Relaxed structures: Pt(001) on CaZrO3(001) (orthorhombic perovskite structure)

The metal film is strained to fit the substrate, and the learned potential PET-MAD placed it. DFT then relaxed the substrate's upper half and the film's two nearest planes, with the rest of the film rigid.

The interface (16 Ca, 48 O, 48 Pt and 16 Zr atoms), relaxed in r2SCAN+rVV10:
128
Lattice="0 7.9908 0 -11.5106 0 0 0 0 28.8761" pbc="T T F"
O -6.602 0.064 5.5
O -0.846 0.064 5.5
O -6.602 3.932 5.5
O -0.846 3.932 5.5
O -8.854 5.993 5.687
O -3.099 5.993 5.687
Ca -11.211 5.993 6.01
Ca -5.455 5.993 6.01
Ca -11.269 1.998 6.229
Ca -5.513 1.998 6.229
O -8.883 1.997 6.313
O -3.128 1.997 6.313
Zr -8.348 4.067 6.335
Zr -2.593 4.067 6.335
Zr -8.348 7.918 6.335
Zr -2.593 7.918 6.335
O -10.289 4.354 7.431
O -4.534 4.354 7.431
O -10.289 7.632 7.431
O -4.534 7.632 7.431
O -7.583 4.357 8.133
O -1.828 4.357 8.133
O -7.583 7.628 8.133
O -1.828 7.628 8.133
O -6.031 1.998 8.465
O -0.276 1.998 8.465
Zr -11.448 0.003 9.065
Zr -5.693 0.003 9.065
Zr -11.448 3.992 9.065
Zr -5.693 3.992 9.065
Ca -8.938 5.993 9.083
Ca -3.182 5.993 9.083
Ca -8.31 1.997 9.221
Ca -2.555 1.997 9.221
O -11.287 5.993 9.666
O -5.532 5.993 9.666
O -9.781 0.461 10.206
O -4.026 0.461 10.206
O -9.781 3.535 10.206
O -4.026 3.535 10.206
O -6.91 0.48 10.799
O -1.148 0.475 10.775
O -6.91 3.515 10.799
O -1.148 3.52 10.775
O -8.383 5.993 11.344
O -2.656 5.993 11.302
Ca -11.195 1.997 11.764
Zr -8.569 0.005 11.925
Zr -2.852 0.004 11.879
Ca -5.454 1.997 11.857
Zr -8.569 3.99 11.925
Zr -2.853 3.99 11.879
Ca -0.302 5.993 11.925
Ca -6.017 5.993 11.975
O -3.12 1.997 12.446
O -8.87 1.997 12.523
O -4.661 4.357 12.919
O -4.661 7.629 12.919
O -10.397 4.443 12.953
O -10.397 7.542 12.953
O -1.678 4.405 13.523
O -1.678 7.58 13.523
O -7.386 4.431 13.619
O -7.386 7.555 13.619
O -0.246 1.997 14.087
O -5.966 1.997 14.227
Zr -11.443 0.016 14.616
Ca -2.555 1.997 14.635
Zr -11.443 3.978 14.617
Zr -5.572 0.014 14.713
Zr -5.572 3.981 14.713
Ca -8.747 5.993 14.746
Ca -8.335 1.997 14.769
Ca -2.876 5.993 14.773
O -5.238 5.993 15.193
O -0.161 5.992 15.189
O -9.588 0.14 15.421
O -3.66 0.238 15.428
O -3.661 3.755 15.428
O -9.588 3.854 15.422
Pt -2.696 0.038 17.241
Pt -2.696 3.957 17.241
Pt -0.837 5.994 17.199
Pt -10.386 0.066 17.332
Pt -0.815 1.997 17.319
Pt -10.386 3.929 17.332
Pt -4.86 5.994 17.322
Pt -6.654 0.027 17.37
Pt -6.654 3.967 17.37
Pt -4.768 1.997 17.491
Pt -8.467 1.997 17.642
Pt -8.484 5.992 17.613
Pt -2.728 5.992 19.24
Pt -4.632 4.034 19.34
Pt -0.869 4.009 19.251
Pt -4.632 7.95 19.34
Pt -0.869 7.976 19.251
Pt -10.488 1.997 19.405
Pt -6.555 1.996 19.433
Pt -2.749 1.997 19.356
Pt -8.53 4.007 19.43
Pt -10.502 5.992 19.368
Pt -6.553 5.992 19.416
Pt -8.53 7.977 19.43
Pt -8.514 1.996 21.322
Pt -4.677 1.996 21.322
Pt -0.841 1.996 21.322
Pt -10.433 3.994 21.322
Pt -6.596 3.994 21.322
Pt -2.759 3.994 21.322
Pt -8.514 5.991 21.322
Pt -4.677 5.991 21.322
Pt -0.841 5.991 21.322
Pt -10.433 7.989 21.322
Pt -6.596 7.989 21.322
Pt -2.759 7.989 21.322
Pt -10.433 1.996 23.285
Pt -6.596 1.996 23.285
Pt -2.759 1.996 23.285
Pt -8.514 3.994 23.285
Pt -4.677 3.994 23.285
Pt -0.84 3.994 23.285
Pt -10.433 5.991 23.285
Pt -6.596 5.991 23.285
Pt -2.759 5.991 23.285
Pt -8.514 7.989 23.285
Pt -4.677 7.989 23.285
Pt -0.84 7.989 23.285

The substrate's slab alone (16 Ca, 48 O and 16 Zr atoms), relaxed in r2SCAN+rVV10:
80
Lattice="0 7.9908 0 -11.5106 0 0 0 0 28.8761" pbc="T T F"
O -6.602 0.064 5.5
O -0.846 0.064 5.5
O -6.602 3.932 5.5
O -0.846 3.932 5.5
O -8.854 5.993 5.687
O -3.099 5.993 5.687
Ca -11.211 5.993 6.01
Ca -5.455 5.993 6.01
Ca -11.269 1.998 6.229
Ca -5.513 1.998 6.229
O -8.883 1.997 6.313
O -3.128 1.997 6.313
Zr -8.348 4.067 6.335
Zr -2.593 4.067 6.335
Zr -8.348 7.918 6.335
Zr -2.593 7.918 6.335
O -10.289 4.354 7.431
O -4.534 4.354 7.431
O -10.289 7.632 7.431
O -4.534 7.632 7.431
O -7.583 4.357 8.133
O -1.828 4.357 8.133
O -7.583 7.628 8.133
O -1.828 7.628 8.133
O -6.031 1.998 8.465
O -0.276 1.998 8.465
Zr -11.448 0.003 9.065
Zr -5.693 0.003 9.065
Zr -11.448 3.992 9.065
Zr -5.693 3.992 9.065
Ca -8.938 5.993 9.083
Ca -3.182 5.993 9.083
Ca -8.31 1.997 9.221
Ca -2.555 1.997 9.221
O -11.287 5.993 9.666
O -5.532 5.993 9.666
O -9.781 0.461 10.206
O -4.026 0.461 10.206
O -9.781 3.535 10.206
O -4.026 3.535 10.206
O -6.915 0.498 10.775
O -1.16 0.498 10.775
O -6.915 3.496 10.774
O -1.16 3.496 10.774
O -8.392 5.993 11.332
O -2.636 5.993 11.332
Ca -11.182 1.998 11.775
Ca -5.427 1.998 11.775
Zr -8.561 0.008 11.929
Zr -2.806 0.008 11.929
Zr -8.561 3.987 11.929
Zr -2.806 3.987 11.929
Ca -6.05 5.993 11.925
Ca -0.295 5.993 11.925
O -8.906 1.998 12.541
O -3.151 1.998 12.541
O -10.451 4.358 12.864
O -4.696 4.358 12.864
O -10.451 7.627 12.864
O -4.696 7.627 12.864
O -7.396 4.352 13.559
O -1.641 4.352 13.559
O -7.396 7.634 13.559
O -1.641 7.634 13.559
O -5.992 1.998 14.689
O -0.237 1.998 14.689
Zr -11.212 4.066 14.661
Zr -5.457 4.066 14.661
Zr -11.212 7.919 14.661
Zr -5.457 7.919 14.661
Ca -8.378 1.997 14.77
Ca -2.623 1.997 14.77
Ca -8.32 5.993 14.979
Ca -2.565 5.993 14.979
O -5.965 5.993 15.306
O -0.209 5.993 15.306
O -9.464 0.061 15.495
O -3.709 0.061 15.495
O -9.464 3.934 15.495
O -3.709 3.934 15.495

The strained film alone (48 Pt atoms), relaxed in r2SCAN+rVV10:
48
Lattice="0 7.9908 0 -11.5106 0 0 0 0 28.8761" pbc="T T F"
Pt -11.025 0.219 17.83
Pt -7.189 0.219 17.83
Pt -3.352 0.219 17.83
Pt -9.107 2.217 17.83
Pt -5.27 2.217 17.83
Pt -1.433 2.217 17.83
Pt -11.025 4.215 17.83
Pt -7.189 4.215 17.83
Pt -3.352 4.215 17.83
Pt -9.107 6.212 17.83
Pt -5.27 6.212 17.83
Pt -1.433 6.212 17.83
Pt -9.106 0.222 19.748
Pt -5.269 0.222 19.748
Pt -1.433 0.222 19.748
Pt -11.025 2.22 19.748
Pt -7.188 2.22 19.748
Pt -3.351 2.22 19.748
Pt -9.106 4.217 19.748
Pt -5.269 4.217 19.748
Pt -1.433 4.217 19.748
Pt -11.025 6.215 19.748
Pt -7.188 6.215 19.748
Pt -3.351 6.215 19.748
Pt -11.023 0.226 21.692
Pt -7.186 0.226 21.692
Pt -3.349 0.226 21.692
Pt -9.104 2.224 21.692
Pt -5.267 2.224 21.692
Pt -1.431 2.224 21.692
Pt -11.023 4.222 21.692
Pt -7.186 4.222 21.692
Pt -3.349 4.222 21.692
Pt -9.104 6.219 21.692
Pt -5.267 6.219 21.692
Pt -1.431 6.219 21.692
Pt -9.104 0.226 23.655
Pt -5.267 0.226 23.655
Pt -1.431 0.226 23.655
Pt -11.023 2.224 23.655
Pt -7.186 2.224 23.655
Pt -3.349 2.224 23.655
Pt -9.104 4.222 23.655
Pt -5.267 4.222 23.655
Pt -1.431 4.222 23.655
Pt -11.023 6.219 23.655
Pt -7.186 6.219 23.655
Pt -3.349 6.219 23.655
